Relaxed point defects in V9Fe3Ga4 (Pm)

Each is one defect in a periodic cell, named by the atoms that it adds and removes. Nearby atoms may have rearranged, and its site needn't be the most stable one. Unless it was free, the lattice is the bulk crystal's, which may come from another functional.

Au in place of one V atom (AuFe12Ga16V35, net moment 8 μB), relaxed in r2SCAN:
64
Lattice="9.422 0 -0.0193 -0.0212 0 9.4353 -4.711 -9.3397 0.0097" pbc="T T T"
V -0.019 -9.338 0.008
V 2.385 -9.338 0.014
Ga 3.502 -7.005 0.047
V -2.332 -4.66 0.02
V -0.019 -4.671 0.008
V 2.385 -4.671 0.014
V 4.691 -4.656 0
Ga -1.171 -2.336 0.014
Ga 3.54 -2.333 0.004
V 2.379 -0.01 0.01
V 9.402 -0.014 -0.01
Ga -1.131 -7.005 0.062
Fe 1.186 -7.005 1.213
Fe 1.181 -2.332 1.19
Fe 5.892 -2.338 1.181
Fe -3.534 -7.005 1.324
Ga 5.906 -4.656 2.348
V -1.147 -8.188 2.404
V 3.55 -8.188 2.388
V -1.147 -5.821 2.404
V 3.55 -5.821 2.388
Ga 1.195 -4.669 2.361
V -1.15 -3.517 2.381
V 3.556 -3.512 2.37
V 3.561 -1.153 2.371
V 8.267 -1.158 2.361
Ga 1.195 -0.013 2.358
Ga 5.906 -0.001 2.352
V 5.871 -7.005 3.536
V 5.87 -2.334 3.544
V 1.16 -7.005 3.56
V 1.159 -2.335 3.554
Fe -2.361 -9.337 4.719
Ga -1.19 -7.005 4.744
Ga 3.496 -7.005 4.726
Fe -2.361 -4.673 4.719
V 0.022 -4.667 4.713
Fe 2.352 -4.665 4.725
V 4.724 -4.665 4.682
Ga 3.507 -2.33 4.722
Ga 8.218 -2.34 4.712
V 0.013 -0.005 4.692
V 4.733 -0.003 4.703
Fe 7.063 -0.005 4.715
Fe 5.871 -7.005 5.769
Fe 1.159 -7.005 5.906
Fe 1.158 -2.371 5.888
Fe 5.869 -2.299 5.879
Ga 5.885 -4.621 7.018
V 8.224 -1.151 7.047
Ga 1.174 -0.049 7.028
Ga 1.173 -9.337 7.078
V -1.172 -8.188 7.081
V 3.498 -8.184 7.059
V -1.172 -5.822 7.081
V 3.498 -5.825 7.059
Ga 1.173 -4.673 7.078
V -1.193 -3.523 7.069
V 3.513 -3.519 7.056
V 3.518 -1.147 7.06
Au -3.55 -7.005 8.267
V 1.156 -7.005 8.276
V 1.157 -2.334 8.268
V 5.868 -2.336 8.258

Au in place of one Fe atom (AuFe11Ga16V36, net moment 5.8 μB), relaxed in r2SCAN:
64
Lattice="9.422 0 -0.0193 -0.0212 0 9.4353 -4.711 -9.3397 0.0097" pbc="T T T"
Ga -1.173 -2.335 0.03
Ga 3.538 -2.335 0.02
Au -3.522 -7.005 1.202
Fe 1.18 -7.005 1.18
Fe 1.181 -2.336 1.201
Fe 5.892 -2.334 1.191
Ga 1.199 -9.338 2.346
Ga 1.199 -4.671 2.346
V -1.13 -8.192 2.399
V 3.542 -8.192 2.397
V -1.13 -5.817 2.399
V 3.542 -5.818 2.397
Ga 5.911 -4.617 2.39
V -1.144 -3.521 2.398
V 3.559 -3.523 2.391
V 3.566 -1.148 2.388
V 8.27 -1.147 2.381
Ga 1.2 -0.053 2.399
V 1.162 -7.005 3.539
V 1.164 -2.361 3.572
V 5.875 -2.309 3.563
V 5.87 -7.005 3.706
V -4.694 -9.337 4.724
Fe -2.355 -9.338 4.733
Ga -1.172 -7.005 4.735
Ga 3.481 -7.005 4.729
Fe -2.355 -4.672 4.733
V 0.026 -4.669 4.698
Fe 2.354 -4.665 4.707
V 4.728 -4.672 4.704
Ga 3.515 -2.334 4.734
Ga 8.226 -2.336 4.724
V 4.737 -0.001 4.688
Fe 7.065 -0.005 4.697
Fe 1.163 -7.005 5.887
Fe 5.857 -7.005 5.888
Fe 1.162 -2.346 5.9
Fe 5.873 -2.324 5.89
Ga 1.167 -9.338 7.063
V -1.209 -8.178 7.065
V 3.515 -8.18 7.06
V -1.209 -5.832 7.065
V 3.515 -5.83 7.06
Ga 1.167 -4.672 7.063
Ga 5.878 -4.638 7.056
V -1.197 -3.505 7.089
V 3.505 -3.503 7.078
V 3.514 -1.164 7.079
V 8.216 -1.166 7.069
Ga 1.167 -0.032 7.066
V 5.865 -7.005 8.101
V 1.155 -7.005 8.242
V 1.156 -2.344 8.279
V 5.867 -2.326 8.269
Ga -1.15 -7.005 9.416
Ga 3.47 -7.005 9.411
V -0.039 -4.668 9.428
V 2.358 -4.669 9.428
V -2.356 -4.647 9.434
V 4.673 -4.647 9.415
V 2.355 -0.022 9.425
V 4.672 -0.002 9.419
V 7.069 -0.001 9.419
V 9.384 -0.022 9.405

Au in place of one Ga atom (AuFe12Ga15V36, net moment 6.4 μB), relaxed in r2SCAN:
64
Lattice="9.422 0 -0.0193 -0.0212 0 9.4353 -4.711 -9.3397 0.0097" pbc="T T T"
V 2.362 -9.321 0.005
V 4.716 -9.321 -0.01
Ga 3.54 -7.002 0.003
V 2.361 -4.683 0.005
V 7.09 -4.608 0
Ga 3.543 -2.374 0.009
Ga 8.254 -2.29 0
V 2.379 -0.057 0.01
Au -1.172 -7.002 0.062
Fe 1.25 -7.004 1.221
Fe 5.829 -7.004 1.217
Fe 1.186 -2.331 1.203
Fe 5.896 -2.335 1.193
Ga 5.905 -0.004 2.35
V -1.154 -8.199 2.418
V 3.559 -8.185 2.383
V -1.154 -5.807 2.419
V 3.559 -5.82 2.384
Ga 1.194 -4.663 2.359
Ga 5.907 -4.663 2.355
V -1.153 -3.505 2.376
V 3.558 -3.527 2.384
V 3.559 -1.161 2.368
V 8.27 -1.139 2.375
Ga 1.196 -0.003 2.365
V 5.88 -7.003 3.544
V 5.879 -2.333 3.545
V 1.167 -7.003 3.553
V 1.168 -2.333 3.555
Ga -1.196 -7.003 4.722
Ga 3.517 -7.003 4.733
Fe -2.352 -4.662 4.723
V 0.029 -4.663 4.707
Fe 2.361 -4.661 4.715
V 4.736 -4.665 4.702
Ga 3.517 -2.33 4.728
Ga 8.228 -2.337 4.719
V 0.026 -0.001 4.712
Fe 2.359 -0.004 4.713
V 4.74 -0.003 4.698
Fe 7.072 -0.005 4.705
Fe -3.535 -7.002 5.923
Fe 1.159 -7.002 5.906
Fe 1.168 -2.331 5.9
Fe 5.879 -2.333 5.89
V -1.191 -8.172 7.024
V -1.191 -5.833 7.023
Ga 1.174 -9.338 7.066
V 3.517 -8.182 7.068
V 3.517 -5.823 7.068
Ga 1.175 -4.666 7.066
Ga 5.89 -4.664 7.058
V -1.189 -3.506 7.096
V 3.516 -3.521 7.06
V 3.521 -1.159 7.086
V 8.227 -1.144 7.051
Ga 1.179 0 7.069
V 1.165 -7.002 8.264
V 5.862 -7.002 8.26
V 1.159 -2.334 8.268
V 5.87 -2.331 8.258
V 4.695 -4.683 9.425
V -0.033 -4.608 9.429
V 4.678 -0.057 9.421
